Relaxed structures: P63/mmc MoS2(0001) on Pnnm RuAs2(001)

4 cells of MoS2(0001) on 1 of RuAs2(001), with [1-100] along [100]; the film is strained by −1.3% and −2.5% in the plane and +1.6% along its normal. The learned potential PET-MAD placed the film on the substrate, for up to three pairs of terminations. DFT then relaxed up to 6 Å on each side of the interface, with the rest of the substrate held and the rest of the film rigid, and the same atoms of each slab alone.

The interface (30 As, 16 Mo, 15 Ru and 32 S atoms), relaxed in r2SCAN+rVV10:
93
Lattice="5.4274 0 0 0 6.1928 0 0 0 60.48" pbc="T T F"
As 0.889 2.238 7.747
As 4.548 3.947 7.751
Ru 5.427 6.192 7.863
As 3.645 0.828 9.164
Ru 2.716 3.097 9.211
As 1.792 5.37 9.16
Ru 0.002 0 10.707
As 0.922 2.262 10.686
As 4.51 3.929 10.689
As 3.645 0.828 12.177
Ru 2.714 3.097 12.174
As 1.788 5.369 12.177
Ru 0 0 13.674
As 0.925 2.269 13.674
As 4.502 3.923 13.674
As 3.639 0.827 15.17
Ru 2.714 3.096 15.17
As 1.789 5.366 15.17
Ru 0 0 16.666
As 0.925 2.269 16.666
As 4.502 3.923 16.666
As 3.639 0.827 18.161
Ru 2.714 3.096 18.161
As 1.789 5.366 18.161
Ru 0 0 19.657
As 0.925 2.269 19.657
As 4.502 3.923 19.657
As 3.639 0.827 21.153
Ru 2.714 3.096 21.153
As 1.789 5.366 21.153
Ru 0 0 22.649
As 0.925 2.269 22.649
As 4.502 3.923 22.649
As 3.643 0.82 24.158
Ru 2.716 3.093 24.15
As 1.79 5.368 24.153
As 0.922 2.25 25.608
As 4.518 3.923 25.613
Ru 0.004 6.19 25.622
Ru 2.712 3.088 27.098
As 3.666 0.807 27.219
As 1.792 5.363 27.198
As 0.909 2.232 28.491
As 4.487 3.973 28.473
Ru 0.055 6.173 28.602
S 3.485 1.277 30.948
S 0.701 5.928 30.887
S 0.797 2.826 31.038
S 3.47 4.341 31.005
Mo 5.28 1.275 32.548
Mo 2.558 5.921 32.529
Mo 2.58 2.817 32.592
Mo 5.274 4.39 32.557
S 3.481 1.253 34.135
S 0.754 2.829 34.146
S 3.474 4.39 34.142
S 0.766 5.931 34.116
S 5.286 1.276 37.246
S 2.573 2.824 37.246
S 5.286 4.372 37.246
S 2.573 5.921 37.246
Mo 3.48 1.276 38.819
Mo 0.766 2.824 38.819
Mo 3.48 4.372 38.819
Mo 0.766 5.92 38.819
S 5.286 1.276 40.392
S 2.572 2.825 40.392
S 5.286 4.373 40.392
S 2.572 5.921 40.392
S 3.475 1.27 43.545
S 0.761 2.818 43.545
S 3.475 4.366 43.545
S 0.761 5.915 43.545
Mo 5.281 1.269 45.118
Mo 2.568 2.817 45.118
Mo 5.281 4.365 45.118
Mo 2.568 5.913 45.118
S 3.476 1.269 46.691
S 0.762 2.817 46.691
S 3.476 4.365 46.691
S 0.762 5.913 46.691
S 5.28 1.268 49.74
S 2.566 2.816 49.74
S 5.28 4.364 49.74
S 2.566 5.912 49.74
Mo 3.473 1.266 51.312
Mo 0.76 2.814 51.312
Mo 3.473 4.362 51.312
Mo 0.76 5.911 51.312
S 5.281 1.267 52.885
S 2.567 2.816 52.885
S 5.281 4.364 52.885
S 2.567 5.912 52.885

The strained slab of P63/mmc MoS2(0001) alone (16 Mo and 32 S atoms), relaxed in r2SCAN+rVV10:
48
Lattice="5.4274 0 0 0 6.1928 0 0 0 35.84" pbc="T T F"
S 3.506 1.262 7.007
S 0.793 2.809 7.006
S 3.506 4.357 7.007
S 0.793 5.905 7.006
Mo 5.312 1.26 8.578
Mo 2.598 2.808 8.579
Mo 5.312 4.356 8.579
Mo 2.598 5.904 8.579
S 0.792 2.811 10.15
S 3.505 4.358 10.15
S 3.506 1.263 10.15
S 0.792 5.907 10.15
S 5.309 1.256 13.195
S 2.595 2.804 13.195
S 5.309 4.353 13.195
S 2.595 5.901 13.195
Mo 3.502 1.256 14.768
Mo 0.789 2.804 14.768
Mo 3.502 4.352 14.768
Mo 0.789 5.901 14.768
S 5.309 1.257 16.341
S 2.595 2.805 16.341
S 5.309 4.353 16.341
S 2.595 5.901 16.341
S 3.497 1.25 19.494
S 0.784 2.799 19.494
S 3.497 4.347 19.494
S 0.784 5.895 19.494
Mo 5.304 1.249 21.067
Mo 2.591 2.797 21.067
Mo 5.304 4.346 21.067
Mo 2.591 5.894 21.067
S 3.498 1.249 22.64
S 0.785 2.797 22.64
S 3.498 4.346 22.64
S 0.785 5.894 22.64
S 5.303 1.248 25.689
S 2.589 2.796 25.689
S 5.303 4.344 25.689
S 2.589 5.893 25.689
Mo 3.496 1.246 27.261
Mo 0.782 2.794 27.261
Mo 3.496 4.343 27.261
Mo 0.782 5.891 27.261
S 5.303 1.248 28.834
S 2.59 2.796 28.834
S 5.303 4.344 28.834
S 2.59 5.892 28.834
